Relaxed structures from a DFT study of the reaction PH* → P* + H* (decomposition of an adsorbed fragment; the group's H moves to a surface Ge atom that is two bonds from its site) bridging the two atoms of one dimer (Ge and Ge) on otherwise clean Si(001)-2×1, with its top layer of Ge

They can include metastable forms and reference structures, such as a clean host or a free molecule. Learned potentials proposed many of the starting structures, and made any amorphous part.

A slab (Ge16H33PSi96), relaxed in r2SCAN+rVV10 with the first 64 atoms held:
146
Lattice="15.3748 0 0 0 15.3748 0 0 0 22.5" pbc="T T F"
H 1.922 0.789 6
H 5.766 0.789 6
H 9.609 0.789 6
H 13.453 0.789 6
H 1.922 3.055 6
H 5.766 3.055 6
H 9.609 3.055 6
H 13.453 3.055 6
H 1.922 4.633 6
H 5.766 4.633 6
H 9.609 4.633 6
H 13.453 4.633 6
H 1.922 6.899 6
H 5.766 6.899 6
H 9.609 6.899 6
H 13.453 6.899 6
H 1.922 8.476 6
H 5.766 8.476 6
H 9.609 8.476 6
H 13.453 8.476 6
H 1.922 10.742 6
H 5.766 10.742 6
H 9.609 10.742 6
H 13.453 10.742 6
H 1.922 12.32 6
H 5.766 12.32 6
H 9.609 12.32 6
H 13.453 12.32 6
H 1.922 14.586 6
H 5.766 14.586 6
H 9.609 14.586 6
H 13.453 14.586 6
Si 1.922 1.922 6.968
Si 5.766 1.922 6.968
Si 9.609 1.922 6.968
Si 13.453 1.922 6.968
Si 1.922 5.766 6.968
Si 5.766 5.766 6.968
Si 9.609 5.766 6.968
Si 13.453 5.766 6.968
Si 1.922 9.609 6.968
Si 5.766 9.609 6.968
Si 9.609 9.609 6.968
Si 13.453 9.609 6.968
Si 1.922 13.453 6.968
Si 5.766 13.453 6.968
Si 9.609 13.453 6.968
Si 13.453 13.453 6.968
Si 0 1.922 8.327
Si 3.844 1.922 8.327
Si 7.687 1.922 8.327
Si 11.531 1.922 8.327
Si 0 5.766 8.327
Si 3.844 5.766 8.327
Si 7.687 5.766 8.327
Si 11.531 5.766 8.327
Si 0 9.609 8.327
Si 3.844 9.609 8.327
Si 7.687 9.609 8.327
Si 11.531 9.609 8.327
Si 0 13.453 8.327
Si 3.844 13.453 8.327
Si 7.687 13.453 8.327
Si 11.531 13.453 8.327
Si 3.892 0 9.683
Si 7.673 0 9.684
Si 11.577 0 9.688
Si 15.357 0 9.687
Si 3.86 3.844 9.684
Si 7.635 3.841 9.678
Si 11.551 3.839 9.672
Si 15.329 3.843 9.682
Si 3.901 7.687 9.69
Si 7.676 7.687 9.69
Si 11.564 7.687 9.694
Si 15.359 7.687 9.69
Si 3.861 11.531 9.684
Si 7.635 11.534 9.678
Si 11.551 11.536 9.672
Si 15.33 11.532 9.683
Si 9.594 3.834 10.937
Si 9.594 11.539 10.936
Si 1.942 0 10.964
Si 9.627 -0.001 10.973
Si 1.902 3.845 10.964
Si 1.947 7.688 10.967
Si 9.621 7.686 10.995
Si 1.903 11.531 10.965
Si 5.787 0 11.117
Si 13.471 0.001 11.126
Si 5.744 3.847 11.12
Si 13.431 3.837 11.11
Si 5.797 7.687 11.135
Si 13.464 7.687 11.122
Si 5.744 11.528 11.121
Si 13.43 11.539 11.11
Si 1.918 1.923 12.3
Si 9.598 1.93 12.296
Si 9.575 5.73 12.288
Si 1.926 5.765 12.304
Si 1.928 9.61 12.303
Si 9.576 9.642 12.289
Si 9.599 13.442 12.294
Si 1.919 13.453 12.301
Si 5.761 1.922 12.51
Si 13.447 1.926 12.522
Si 5.785 5.757 12.531
Si 13.47 5.756 12.508
Si 5.785 9.618 12.532
Si 13.471 9.619 12.507
Si 5.761 13.453 12.511
Si 13.449 13.451 12.521
Si 11.45 9.637 13.749
Si 3.767 1.795 13.79
Si 11.442 1.795 13.794
Si 0.071 2.05 13.794
Si 7.75 2.056 13.793
Si 0.08 5.632 13.8
Si 7.789 5.623 13.804
Si 11.45 5.749 13.751
Si 3.78 5.896 13.795
Si 3.78 9.482 13.795
Si 0.082 9.738 13.798
Si 7.791 9.757 13.805
Si 0.072 13.32 13.795
Si 7.753 13.321 13.793
Si 3.768 13.583 13.792
Si 11.444 13.59 13.79
Ge 8.618 0.003 14.586
Ge 2.912 3.848 14.605
Ge 0.94 7.685 14.608
Ge 2.913 11.531 14.605
Ge 0.933 15.373 14.602
Ge 10.516 3.785 14.677
Ge 10.522 11.603 14.674
Ge 8.283 7.687 14.87
Ge 10.844 7.692 14.933
Ge 3.315 0.002 15.405
Ge 10.996 0.003 15.399
Ge 0.529 3.839 15.412
Ge 8.127 3.833 15.448
Ge 3.323 7.689 15.41
Ge 0.529 11.532 15.412
Ge 8.133 11.545 15.446
P 9.53 7.576 16.86
H 9.532 8.993 17.028

A slab (Ge16H33PSi96), relaxed in r2SCAN+rVV10 with the first 64 atoms held:
146
Lattice="15.3748 0 0 0 15.3748 0 0 0 25" pbc="T T F"
H 1.922 0.789 6
H 5.766 0.789 6
H 9.609 0.789 6
H 13.453 0.789 6
H 1.922 3.055 6
H 5.766 3.055 6
H 9.609 3.055 6
H 13.453 3.055 6
H 1.922 4.633 6
H 5.766 4.633 6
H 9.609 4.633 6
H 13.453 4.633 6
H 1.922 6.899 6
H 5.766 6.899 6
H 9.609 6.899 6
H 13.453 6.899 6
H 1.922 8.476 6
H 5.766 8.476 6
H 9.609 8.476 6
H 13.453 8.476 6
H 1.922 10.742 6
H 5.766 10.742 6
H 9.609 10.742 6
H 13.453 10.742 6
H 1.922 12.32 6
H 5.766 12.32 6
H 9.609 12.32 6
H 13.453 12.32 6
H 1.922 14.586 6
H 5.766 14.586 6
H 9.609 14.586 6
H 13.453 14.586 6
Si 1.922 1.922 6.968
Si 5.766 1.922 6.968
Si 9.609 1.922 6.968
Si 13.453 1.922 6.968
Si 1.922 5.766 6.968
Si 5.766 5.766 6.968
Si 9.609 5.766 6.968
Si 13.453 5.766 6.968
Si 1.922 9.609 6.968
Si 5.766 9.609 6.968
Si 9.609 9.609 6.968
Si 13.453 9.609 6.968
Si 1.922 13.453 6.968
Si 5.766 13.453 6.968
Si 9.609 13.453 6.968
Si 13.453 13.453 6.968
Si 0 1.922 8.327
Si 3.844 1.922 8.327
Si 7.687 1.922 8.327
Si 11.531 1.922 8.327
Si 0 5.766 8.327
Si 3.844 5.766 8.327
Si 7.687 5.766 8.327
Si 11.531 5.766 8.327
Si 0 9.609 8.327
Si 3.844 9.609 8.327
Si 7.687 9.609 8.327
Si 11.531 9.609 8.327
Si 0 13.453 8.327
Si 3.844 13.453 8.327
Si 7.687 13.453 8.327
Si 11.531 13.453 8.327
Si 3.892 0 9.683
Si 7.673 0 9.685
Si 11.577 0 9.688
Si 15.357 0 9.687
Si 3.86 3.844 9.684
Si 7.635 3.841 9.678
Si 11.55 3.839 9.672
Si 15.329 3.843 9.682
Si 3.901 7.687 9.69
Si 7.676 7.687 9.69
Si 11.564 7.687 9.693
Si 15.359 7.687 9.689
Si 3.86 11.531 9.684
Si 7.634 11.534 9.678
Si 11.551 11.536 9.672
Si 15.329 11.532 9.683
Si 9.594 3.833 10.937
Si 9.594 11.539 10.935
Si 1.942 0.001 10.964
Si 9.628 -0.001 10.972
Si 1.901 3.845 10.964
Si 1.947 7.688 10.966
Si 9.622 7.686 10.994
Si 1.902 11.531 10.965
Si 5.787 0 11.117
Si 13.471 0.001 11.125
Si 5.743 3.847 11.12
Si 13.43 3.837 11.11
Si 5.797 7.687 11.135
Si 13.464 7.687 11.121
Si 5.744 11.528 11.121
Si 13.43 11.539 11.111
Si 1.918 1.922 12.3
Si 9.597 1.93 12.296
Si 9.575 5.73 12.287
Si 1.926 5.765 12.303
Si 1.927 9.61 12.304
Si 9.574 9.642 12.287
Si 9.597 13.442 12.294
Si 1.919 13.453 12.3
Si 5.76 1.922 12.51
Si 13.447 1.926 12.521
Si 5.784 5.757 12.531
Si 13.469 5.756 12.507
Si 5.784 9.617 12.532
Si 13.47 9.618 12.508
Si 5.761 13.453 12.511
Si 13.448 13.451 12.52
Si 11.447 9.636 13.748
Si 3.767 1.795 13.791
Si 11.442 1.795 13.793
Si 0.07 2.052 13.794
Si 7.749 2.056 13.793
Si 0.08 5.633 13.798
Si 7.789 5.623 13.804
Si 11.449 5.751 13.75
Si 3.779 5.895 13.795
Si 3.779 9.481 13.796
Si 0.081 9.739 13.799
Si 7.79 9.756 13.805
Si 0.071 13.321 13.795
Si 7.751 13.321 13.793
Si 3.767 13.582 13.792
Si 11.444 13.591 13.789
Ge 0.933 -0.001 14.601
Ge 8.616 0.003 14.587
Ge 2.91 3.847 14.604
Ge 0.938 7.686 14.608
Ge 2.912 11.53 14.606
Ge 10.518 3.785 14.676
Ge 10.522 11.603 14.673
Ge 8.286 7.686 14.869
Ge 10.849 7.692 14.938
Ge 3.315 0.001 15.405
Ge 10.995 0.004 15.398
Ge 0.527 3.84 15.411
Ge 8.128 3.833 15.447
Ge 3.323 7.688 15.409
Ge 0.528 11.533 15.412
Ge 8.133 11.544 15.444
P 9.527 7.573 16.86
H 9.529 8.989 17.031

A slab (Ge16H33PSi96), relaxed in r2SCAN+rVV10 with the first 64 atoms held:
146
Lattice="15.3748 0 0 0 15.3748 0 0 0 25" pbc="T T F"
H 1.922 0.789 6
H 5.766 0.789 6
H 9.609 0.789 6
H 13.453 0.789 6
H 1.922 3.055 6
H 5.766 3.055 6
H 9.609 3.055 6
H 13.453 3.055 6
H 1.922 4.633 6
H 5.766 4.633 6
H 9.609 4.633 6
H 13.453 4.633 6
H 1.922 6.899 6
H 5.766 6.899 6
H 9.609 6.899 6
H 13.453 6.899 6
H 1.922 8.476 6
H 5.766 8.476 6
H 9.609 8.476 6
H 13.453 8.476 6
H 1.922 10.742 6
H 5.766 10.742 6
H 9.609 10.742 6
H 13.453 10.742 6
H 1.922 12.32 6
H 5.766 12.32 6
H 9.609 12.32 6
H 13.453 12.32 6
H 1.922 14.586 6
H 5.766 14.586 6
H 9.609 14.586 6
H 13.453 14.586 6
Si 1.922 1.922 6.968
Si 5.766 1.922 6.968
Si 9.609 1.922 6.968
Si 13.453 1.922 6.968
Si 1.922 5.766 6.968
Si 5.766 5.766 6.968
Si 9.609 5.766 6.968
Si 13.453 5.766 6.968
Si 1.922 9.609 6.968
Si 5.766 9.609 6.968
Si 9.609 9.609 6.968
Si 13.453 9.609 6.968
Si 1.922 13.453 6.968
Si 5.766 13.453 6.968
Si 9.609 13.453 6.968
Si 13.453 13.453 6.968
Si 0 1.922 8.327
Si 3.844 1.922 8.327
Si 7.687 1.922 8.327
Si 11.531 1.922 8.327
Si 0 5.766 8.327
Si 3.844 5.766 8.327
Si 7.687 5.766 8.327
Si 11.531 5.766 8.327
Si 0 9.609 8.327
Si 3.844 9.609 8.327
Si 7.687 9.609 8.327
Si 11.531 9.609 8.327
Si 0 13.453 8.327
Si 3.844 13.453 8.327
Si 7.687 13.453 8.327
Si 11.531 13.453 8.327
Si 3.894 0.003 9.683
Si 11.576 0 9.691
Si 15.354 0.001 9.691
Si 3.858 3.845 9.686
Si 7.634 3.843 9.679
Si 11.548 3.84 9.679
Si 15.325 3.843 9.683
Si 3.895 7.687 9.685
Si 7.667 7.69 9.68
Si 11.57 7.688 9.686
Si 15.36 7.685 9.683
Si 3.855 11.536 9.673
Si 7.649 11.525 9.695
Si 11.54 11.524 9.69
Si 15.338 11.538 9.67
Si 7.68 15.371 9.688
Si 9.589 3.81 10.946
Si 1.944 0.006 10.963
Si 1.898 3.845 10.965
Si 1.944 7.686 10.963
Si 9.616 7.663 10.968
Si 1.904 11.539 10.959
Si 9.595 11.501 11.007
Si 9.631 15.366 10.983
Si 5.789 0.02 11.113
Si 13.468 0.016 11.132
Si 5.743 3.848 11.12
Si 13.432 3.834 11.116
Si 5.791 7.692 11.122
Si 13.469 7.682 11.111
Si 5.736 11.56 11.1
Si 13.446 11.567 11.088
Si 1.92 1.925 12.305
Si 9.622 1.91 12.315
Si 9.592 5.735 12.265
Si 1.926 5.767 12.304
Si 1.929 9.614 12.287
Si 9.605 13.434 12.326
Si 1.921 13.458 12.299
Si 9.583 9.542 12.356
Si 13.521 9.642 12.445
Si 5.783 1.933 12.522
Si 13.423 1.931 12.543
Si 5.789 5.768 12.52
Si 13.456 5.76 12.509
Si 5.739 9.643 12.481
Si 5.76 13.478 12.502
Si 13.451 13.463 12.522
Si 11.42 5.645 13.731
Si 11.549 9.66 13.719
Si 3.778 1.806 13.786
Si 11.415 1.878 13.812
Si 0.063 2.06 13.792
Si 7.771 2.106 13.809
Si 0.073 5.631 13.797
Si 7.808 5.579 13.78
Si 3.784 5.899 13.788
Si 3.767 9.499 13.78
Si 0.094 9.753 13.784
Si 7.701 9.801 13.79
Si 0.075 13.334 13.791
Si 7.742 13.373 13.788
Si 3.772 13.602 13.789
Si 11.465 13.614 13.824
Ge 0.933 0.014 14.602
Ge 8.628 0.048 14.591
Ge 2.917 3.852 14.605
Ge 0.933 7.688 14.59
Ge 2.911 11.552 14.597
Ge 10.534 11.608 14.656
Ge 8.127 7.695 14.844
Ge 11.059 7.678 14.918
Ge 10.762 3.799 15.085
Ge 3.317 0.017 15.403
Ge 11.004 0.049 15.386
Ge 0.532 3.843 15.412
Ge 3.32 7.7 15.392
Ge 0.529 11.542 15.407
Ge 8.147 11.582 15.42
Ge 8.22 3.857 15.47
H 11.527 3.863 16.422
P 9.569 8.474 16.374

A slab (Ge16H33PSi96), relaxed in r2SCAN+rVV10 with the first 64 atoms held:
146
Lattice="15.3748 0 0 0 15.3748 0 0 0 25" pbc="T T F"
H 1.922 0.789 6
H 5.766 0.789 6
H 9.609 0.789 6
H 13.453 0.789 6
H 1.922 3.055 6
H 5.766 3.055 6
H 9.609 3.055 6
H 13.453 3.055 6
H 1.922 4.633 6
H 5.766 4.633 6
H 9.609 4.633 6
H 13.453 4.633 6
H 1.922 6.899 6
H 5.766 6.899 6
H 9.609 6.899 6
H 13.453 6.899 6
H 1.922 8.476 6
H 5.766 8.476 6
H 9.609 8.476 6
H 13.453 8.476 6
H 1.922 10.742 6
H 5.766 10.742 6
H 9.609 10.742 6
H 13.453 10.742 6
H 1.922 12.32 6
H 5.766 12.32 6
H 9.609 12.32 6
H 13.453 12.32 6
H 1.922 14.586 6
H 5.766 14.586 6
H 9.609 14.586 6
H 13.453 14.586 6
Si 1.922 1.922 6.968
Si 5.766 1.922 6.968
Si 9.609 1.922 6.968
Si 13.453 1.922 6.968
Si 1.922 5.766 6.968
Si 5.766 5.766 6.968
Si 9.609 5.766 6.968
Si 13.453 5.766 6.968
Si 1.922 9.609 6.968
Si 5.766 9.609 6.968
Si 9.609 9.609 6.968
Si 13.453 9.609 6.968
Si 1.922 13.453 6.968
Si 5.766 13.453 6.968
Si 9.609 13.453 6.968
Si 13.453 13.453 6.968
Si 0 1.922 8.327
Si 3.844 1.922 8.327
Si 7.687 1.922 8.327
Si 11.531 1.922 8.327
Si 0 5.766 8.327
Si 3.844 5.766 8.327
Si 7.687 5.766 8.327
Si 11.531 5.766 8.327
Si 0 9.609 8.327
Si 3.844 9.609 8.327
Si 7.687 9.609 8.327
Si 11.531 9.609 8.327
Si 0 13.453 8.327
Si 3.844 13.453 8.327
Si 7.687 13.453 8.327
Si 11.531 13.453 8.327
Si 7.683 0.004 9.689
Si 11.577 0.001 9.692
Si 3.855 3.839 9.675
Si 7.649 3.85 9.696
Si 11.539 3.849 9.691
Si 15.338 3.836 9.67
Si 3.892 7.687 9.683
Si 7.67 7.686 9.681
Si 11.571 7.686 9.687
Si 15.356 7.691 9.685
Si 3.859 11.53 9.688
Si 7.638 11.53 9.677
Si 11.556 11.533 9.676
Si 15.327 11.532 9.681
Si 3.89 15.373 9.681
Si 15.351 15.373 9.692
Si 9.593 11.554 10.937
Si 9.635 0.006 10.987
Si 1.904 3.836 10.96
Si 9.593 3.871 11.01
Si 1.941 7.689 10.962
Si 9.619 7.711 10.973
Si 1.899 11.531 10.965
Si 1.942 15.369 10.963
Si 5.736 3.815 11.103
Si 13.446 3.808 11.087
Si 5.789 7.679 11.117
Si 13.466 7.7 11.118
Si 5.749 11.525 11.118
Si 13.438 11.543 11.116
Si 5.787 15.362 11.106
Si 13.466 15.355 11.138
Si 1.92 1.917 12.298
Si 9.609 1.938 12.335
Si 1.927 5.761 12.288
Si 1.923 9.607 12.302
Si 9.63 9.639 12.271
Si 9.66 13.45 12.299
Si 1.919 13.451 12.306
Si 13.52 5.734 12.442
Si 9.582 5.83 12.357
Si 5.76 1.897 12.506
Si 13.452 1.913 12.521
Si 5.736 5.733 12.483
Si 5.773 9.603 12.517
Si 13.438 9.624 12.515
Si 5.766 13.447 12.51
Si 13.409 13.442 12.55
Si 11.55 5.727 13.719
Si 7.812 9.709 13.749
Si 7.784 13.374 13.75
Si 3.77 1.778 13.79
Si 11.472 1.767 13.833
Si 0.076 2.038 13.791
Si 7.74 2.025 13.801
Si 0.091 5.62 13.785
Si 7.699 5.579 13.788
Si 3.764 5.881 13.782
Si 3.775 9.478 13.792
Si 0.065 9.745 13.789
Si 11.427 9.847 13.771
Si 0.058 13.312 13.788
Si 11.415 13.389 13.841
Si 3.774 13.575 13.792
Ge 8.681 0.008 14.611
Ge 2.909 3.828 14.597
Ge 0.925 7.688 14.588
Ge 2.912 11.528 14.607
Ge 0.929 15.356 14.601
Ge 10.539 3.778 14.661
Ge 8.13 7.645 14.898
Ge 11.068 7.75 14.863
Ge 8.525 11.543 15.114
Ge 0.527 3.831 15.407
Ge 8.15 3.812 15.426
Ge 3.312 7.677 15.395
Ge 0.526 11.529 15.408
Ge 11.048 15.292 15.361
Ge 3.314 15.365 15.405
Ge 11.064 11.569 15.458
P 9.646 6.9 16.365
H 7.701 11.54 16.417
